Relaxed structures from a DFT study of CHC adsorbed on Mo(110) precovered with 6.2 O per nm²

They can include metastable forms and reference structures, such as a clean host or a free molecule. Learned potentials proposed many of the starting structures, and made any amorphous part.

A slab (C2HMo64O7), relaxed in rev-vdW-DF2 with the first 32 atoms held:
74
Lattice="10.9074 0 0 -3.6358 10.2836 0 0 0 22.5" pbc="T T F"
Mo 0 0 6
Mo 2.727 0 6
Mo 5.454 0 6
Mo 8.181 0 6
Mo -0.909 2.571 6
Mo 1.818 2.571 6
Mo 4.545 2.571 6
Mo 7.272 2.571 6
Mo -1.818 5.142 6
Mo 0.909 5.142 6
Mo 3.636 5.142 6
Mo 6.363 5.142 6
Mo -2.727 7.713 6
Mo 0 7.713 6
Mo 2.727 7.713 6
Mo 5.454 7.713 6
Mo 0.909 1.285 8.226
Mo 3.636 1.285 8.226
Mo 6.363 1.285 8.226
Mo 9.089 1.285 8.226
Mo 0 3.856 8.226
Mo 2.727 3.856 8.226
Mo 5.454 3.856 8.226
Mo 8.181 3.856 8.226
Mo -0.909 6.427 8.226
Mo 1.818 6.427 8.226
Mo 4.545 6.427 8.226
Mo 7.272 6.427 8.226
Mo -1.818 8.998 8.226
Mo 0.909 8.998 8.226
Mo 3.636 8.998 8.226
Mo 6.363 8.998 8.226
Mo 1.817 2.558 10.44
Mo 4.555 2.561 10.421
Mo 7.278 2.573 10.431
Mo 9.984 2.587 10.403
Mo 2.688 7.709 10.434
Mo 2.75 0.024 10.452
Mo 5.45 0.012 10.497
Mo 8.162 0.021 10.466
Mo 0.904 5.128 10.495
Mo 3.637 5.131 10.492
Mo 6.351 5.117 10.471
Mo 9.078 5.15 10.522
Mo -0.01 7.712 10.46
Mo 5.436 7.73 10.494
Mo 8.171 7.712 10.468
Mo 7.27 10.277 10.5
Mo 0.827 1.339 12.585
Mo 9.068 1.357 12.641
Mo 4.414 6.479 12.647
Mo 3.578 1.323 12.678
Mo 6.285 1.36 12.689
Mo 0.1 3.829 12.688
Mo 2.842 3.838 12.681
Mo 5.575 3.831 12.681
Mo 8.288 3.837 12.696
Mo 1.699 6.48 12.674
Mo 7.168 6.48 12.718
Mo 3.597 8.892 12.673
Mo -1.793 9.002 12.651
Mo 0.944 8.951 12.679
Mo -0.977 6.484 12.751
Mo 6.27 9.063 12.76
O 5.014 0.291 13.831
O 2.147 0.449 13.813
O 1.477 4.84 13.833
O 4.205 4.864 13.824
O 4.759 10.085 13.806
O -1.229 4.779 13.868
O 6.912 4.809 13.853
C 7.546 8.198 13.981
C -2.252 7.413 14.26
H -1.959 7.134 15.284

A slab (C2HMo64O7), relaxed in rev-vdW-DF2 with the first 32 atoms held:
74
Lattice="10.9074 0 0 -3.6358 10.2836 0 0 0 22.5" pbc="T T F"
Mo 0 0 6
Mo 2.727 0 6
Mo 5.454 0 6
Mo 8.181 0 6
Mo -0.909 2.571 6
Mo 1.818 2.571 6
Mo 4.545 2.571 6
Mo 7.272 2.571 6
Mo -1.818 5.142 6
Mo 0.909 5.142 6
Mo 3.636 5.142 6
Mo 6.363 5.142 6
Mo -2.727 7.713 6
Mo 0 7.713 6
Mo 2.727 7.713 6
Mo 5.454 7.713 6
Mo 0.909 1.285 8.226
Mo 3.636 1.285 8.226
Mo 6.363 1.285 8.226
Mo 9.089 1.285 8.226
Mo 0 3.856 8.226
Mo 2.727 3.856 8.226
Mo 5.454 3.856 8.226
Mo 8.181 3.856 8.226
Mo -0.909 6.427 8.226
Mo 1.818 6.427 8.226
Mo 4.545 6.427 8.226
Mo 7.272 6.427 8.226
Mo -1.818 8.998 8.226
Mo 0.909 8.998 8.226
Mo 3.636 8.998 8.226
Mo 6.363 8.998 8.226
Mo 1.785 2.587 10.402
Mo 4.538 2.56 10.428
Mo 7.279 2.574 10.418
Mo 9.986 2.568 10.441
Mo 2.704 0.007 10.467
Mo 8.185 0.02 10.456
Mo 10.885 0.009 10.484
Mo -1.817 5.142 10.498
Mo 0.89 5.116 10.466
Mo 6.357 5.143 10.493
Mo 3.613 5.154 10.52
Mo 0.004 7.713 10.46
Mo 2.702 7.715 10.464
Mo 5.421 7.733 10.469
Mo 8.171 7.721 10.469
Mo 1.831 10.273 10.514
Mo 8.929 1.317 12.61
Mo 3.5 1.409 12.569
Mo -1.801 8.956 12.614
Mo 0.899 1.303 12.667
Mo 6.255 1.37 12.671
Mo 0.078 3.837 12.675
Mo 8.264 3.82 12.711
Mo 2.799 3.858 12.685
Mo 5.559 3.857 12.669
Mo -1.001 6.483 12.671
Mo 1.675 6.501 12.714
Mo 4.469 6.473 12.748
Mo 7.119 6.466 12.66
Mo 3.665 8.989 12.723
Mo 6.415 8.966 12.736
Mo 0.795 9.128 12.801
O 1.433 4.793 13.845
O -1.298 4.871 13.827
O -3.102 9.986 13.835
O 5.038 10.005 13.847
O 4.832 0.589 13.852
O 4.213 4.781 13.85
O 6.911 4.849 13.857
C 2.098 8.163 13.968
C 3.196 7.365 14.255
H 3.501 7.096 15.278

A slab (C2HMo64O7), relaxed in rev-vdW-DF2 with the first 32 atoms held:
74
Lattice="10.9074 0 0 -3.6358 10.2836 0 0 0 22.5" pbc="T T F"
Mo 0 0 6
Mo 2.727 0 6
Mo 5.454 0 6
Mo 8.181 0 6
Mo -0.909 2.571 6
Mo 1.818 2.571 6
Mo 4.545 2.571 6
Mo 7.272 2.571 6
Mo -1.818 5.142 6
Mo 0.909 5.142 6
Mo 3.636 5.142 6
Mo 6.363 5.142 6
Mo -2.727 7.713 6
Mo 0 7.713 6
Mo 2.727 7.713 6
Mo 5.454 7.713 6
Mo 0.909 1.285 8.226
Mo 3.636 1.285 8.226
Mo 6.363 1.285 8.226
Mo 9.089 1.285 8.226
Mo 0 3.856 8.226
Mo 2.727 3.856 8.226
Mo 5.454 3.856 8.226
Mo 8.181 3.856 8.226
Mo -0.909 6.427 8.226
Mo 1.818 6.427 8.226
Mo 4.545 6.427 8.226
Mo 7.272 6.427 8.226
Mo -1.818 8.998 8.226
Mo 0.909 8.998 8.226
Mo 3.636 8.998 8.226
Mo 6.363 8.998 8.226
Mo -0.895 2.576 10.418
Mo 1.79 2.585 10.402
Mo 4.534 2.563 10.428
Mo 7.291 2.561 10.427
Mo 2.712 0.002 10.475
Mo 8.195 0.033 10.465
Mo 10.888 0.012 10.477
Mo -1.812 5.139 10.496
Mo 0.897 5.121 10.463
Mo 3.616 5.145 10.516
Mo 6.358 5.131 10.491
Mo 0.005 7.715 10.467
Mo 2.719 7.712 10.47
Mo 5.426 7.714 10.45
Mo 8.163 7.73 10.476
Mo 1.833 10.275 10.521
Mo 3.524 1.395 12.571
Mo -1.797 8.962 12.639
Mo 0.879 1.304 12.652
Mo 6.276 1.331 12.69
Mo 8.975 1.33 12.661
Mo 0.088 3.827 12.671
Mo 5.561 3.838 12.668
Mo 8.29 3.817 12.695
Mo 2.817 3.851 12.687
Mo -0.994 6.499 12.669
Mo 1.695 6.496 12.711
Mo 7.117 6.468 12.65
Mo 6.395 8.906 12.704
Mo 3.691 8.959 12.671
Mo 4.482 6.473 12.756
Mo 0.78 9.111 12.823
O 7.69 0.386 13.85
O 1.438 4.798 13.837
O 6.935 4.844 13.834
O -1.286 4.882 13.814
O -3.245 9.989 13.818
O 4.804 0.564 13.866
O 4.221 4.763 13.859
C 2.095 8.15 13.977
C 3.201 7.376 14.272
H 3.491 7.09 15.295
